Relaxed structures: Fm-3m RbF(100) on Fm-3m BaS(100)

5 cells of RbF(100) on 4 of BaS(100), with [031] along [011]; the film is strained by +2.2% and +2.2% in the plane and −0.7% along its normal. The learned potential PET-MAD placed the film on the substrate, for up to three pairs of terminations. DFT then relaxed up to 6 Å on each side of the interface, with the rest of the substrate held and the rest of the film rigid, and the same atoms of each slab alone.

The interface (24 Ba, 35 F, 35 Rb and 24 S atoms), relaxed in r2SCAN+rVV10:
118
Lattice="9.034 0 0 0 9.034 0 0 0 50.4" pbc="T T F"
S 0.002 0.002 7.343
S 4.519 0.002 7.343
Ba 2.262 2.259 7.337
Ba 6.779 2.259 7.337
S 0.002 4.519 7.343
S 4.519 4.519 7.343
Ba 2.262 6.776 7.337
Ba 6.779 6.776 7.337
Ba 0.004 0.004 10.477
Ba 4.521 0.004 10.477
S 2.26 2.264 10.468
S 6.777 2.264 10.468
Ba 0.004 4.521 10.477
Ba 4.521 4.521 10.477
S 2.26 6.781 10.468
S 6.777 6.781 10.468
S 0 0 13.685
S 4.517 0 13.685
Ba 2.259 2.259 13.685
Ba 6.775 2.259 13.685
S 0 4.517 13.685
S 4.517 4.517 13.685
Ba 2.259 6.775 13.685
Ba 6.775 6.775 13.685
Ba 0 0 16.879
Ba 4.517 0 16.879
S 2.259 2.259 16.879
S 6.775 2.259 16.879
Ba 0 4.517 16.879
Ba 4.517 4.517 16.879
S 2.259 6.775 16.879
S 6.775 6.775 16.879
Ba 6.778 2.258 20.01
S 0.01 -0.001 20.089
Ba 2.262 2.257 20.097
S 0.004 4.524 20.09
S 4.511 4.518 20.091
Ba 2.26 6.775 20.13
Ba 6.778 6.774 20.097
S 4.519 9.024 20.09
S 6.779 2.259 23.064
Ba 0.006 0.099 23.268
S 2.266 2.254 23.325
Ba 4.516 4.418 23.272
Ba 8.942 4.517 23.269
S 6.785 6.771 23.325
Ba 4.622 9.026 23.271
S 2.256 6.779 23.381
F 0.031 0.695 25.996
F 4.533 3.803 25.987
F 8.349 4.515 25.997
F 5.238 9.015 25.983
Rb 2.652 0.353 26.322
Rb 6.796 2.244 26.255
Rb 1.909 4.075 26.322
Rb 4.996 6.38 26.33
Rb 8.715 7.127 26.311
F 2.33 6.725 26.779
F 3.153 0.538 29.104
Rb 0.417 1.285 29.055
Rb 4.192 3.215 29.055
F 1.454 3.955 29.112
Rb 7.792 4.878 29.059
F 5.124 5.916 29.116
F 8.541 7.616 29.1
Rb 5.863 8.653 29.055
F 6.821 2.25 29.156
Rb 2.317 6.765 29.29
Rb 3.214 0.43 31.898
F 0.504 1.334 31.898
Rb 6.827 2.237 31.898
F 4.117 3.14 31.898
Rb 1.407 4.044 31.898
F 7.731 4.947 31.898
Rb 5.021 5.851 31.898
F 2.31 6.754 31.898
Rb 8.634 7.657 31.898
F 5.924 8.561 31.898
F 3.214 0.43 34.674
Rb 0.504 1.334 34.674
F 6.827 2.237 34.674
Rb 4.117 3.14 34.674
F 1.407 4.044 34.674
Rb 7.731 4.947 34.674
F 5.021 5.851 34.674
Rb 2.31 6.754 34.674
F 8.634 7.657 34.674
Rb 5.924 8.561 34.674
Rb 3.214 0.43 37.45
F 0.504 1.334 37.45
Rb 6.827 2.237 37.45
F 4.117 3.14 37.45
Rb 1.407 4.044 37.45
F 7.731 4.947 37.45
Rb 5.021 5.851 37.45
F 2.31 6.754 37.45
Rb 8.634 7.657 37.45
F 5.924 8.561 37.45
Rb 0.514 1.343 40.224
Rb 4.128 3.149 40.224
Rb 7.741 4.956 40.224
Rb 2.321 6.763 40.224
Rb 5.934 8.57 40.224
F 3.209 0.432 40.254
F 6.822 2.239 40.254
F 1.402 4.046 40.254
F 5.016 5.853 40.254
F 8.629 7.66 40.254
Rb 3.214 0.431 43.005
F 0.501 1.333 42.957
Rb 6.827 2.238 43.005
F 4.115 3.14 42.957
Rb 1.407 4.045 43.005
F 7.729 4.946 42.957
Rb 5.021 5.851 43.005
F 2.308 6.753 42.957
Rb 8.634 7.658 43.005
F 5.922 8.56 42.957

The strained slab of Fm-3m RbF(100) alone (35 F and 35 Rb atoms), relaxed in r2SCAN+rVV10:
70
Lattice="9.034 0 0 0 9.034 0 0 0 30.24" pbc="T T F"
Rb 3.223 0.421 6.788
F 0.51 1.325 6.837
Rb 6.836 2.228 6.788
F 4.124 3.132 6.837
Rb 1.416 4.035 6.788
F 7.738 4.939 6.837
Rb 5.029 5.842 6.788
F 2.317 6.745 6.837
Rb 8.643 7.649 6.788
F 5.931 8.552 6.837
F 3.22 0.422 9.544
F 6.833 2.229 9.544
F 1.413 4.036 9.544
F 5.027 5.842 9.544
F 8.64 7.649 9.544
Rb 0.513 1.325 9.574
Rb 4.127 3.131 9.574
Rb 7.74 4.938 9.574
Rb 2.32 6.745 9.574
Rb 5.933 8.552 9.574
Rb 3.224 0.42 12.346
F 0.514 1.324 12.346
Rb 6.837 2.227 12.346
F 4.127 3.131 12.346
Rb 1.417 4.034 12.346
F 7.741 4.937 12.346
Rb 5.031 5.841 12.346
F 2.32 6.744 12.346
Rb 8.644 7.647 12.346
F 5.934 8.551 12.346
F 3.224 0.42 15.122
Rb 0.514 1.324 15.122
F 6.837 2.227 15.122
Rb 4.127 3.131 15.122
F 1.417 4.034 15.122
Rb 7.741 4.937 15.122
F 5.031 5.841 15.122
Rb 2.32 6.744 15.122
F 8.644 7.647 15.122
Rb 5.934 8.551 15.122
Rb 3.224 0.42 17.897
F 0.514 1.324 17.897
Rb 6.837 2.227 17.897
F 4.127 3.131 17.897
Rb 1.417 4.034 17.897
F 7.741 4.937 17.897
Rb 5.031 5.841 17.897
F 2.32 6.744 17.897
Rb 8.644 7.647 17.897
F 5.934 8.551 17.897
F 3.219 0.422 20.702
Rb 0.524 1.333 20.672
F 6.832 2.229 20.702
Rb 4.138 3.139 20.672
F 1.412 4.036 20.702
Rb 7.751 4.946 20.672
F 5.026 5.843 20.702
Rb 2.331 6.753 20.672
F 8.639 7.65 20.702
Rb 5.944 8.56 20.672
F 0.511 1.323 23.405
F 4.125 3.13 23.405
F 7.739 4.936 23.405
F 2.318 6.743 23.405
F 5.932 8.55 23.405
Rb 3.224 0.421 23.452
Rb 6.837 2.228 23.452
Rb 1.417 4.035 23.452
Rb 5.03 5.841 23.452
Rb 8.644 7.648 23.452
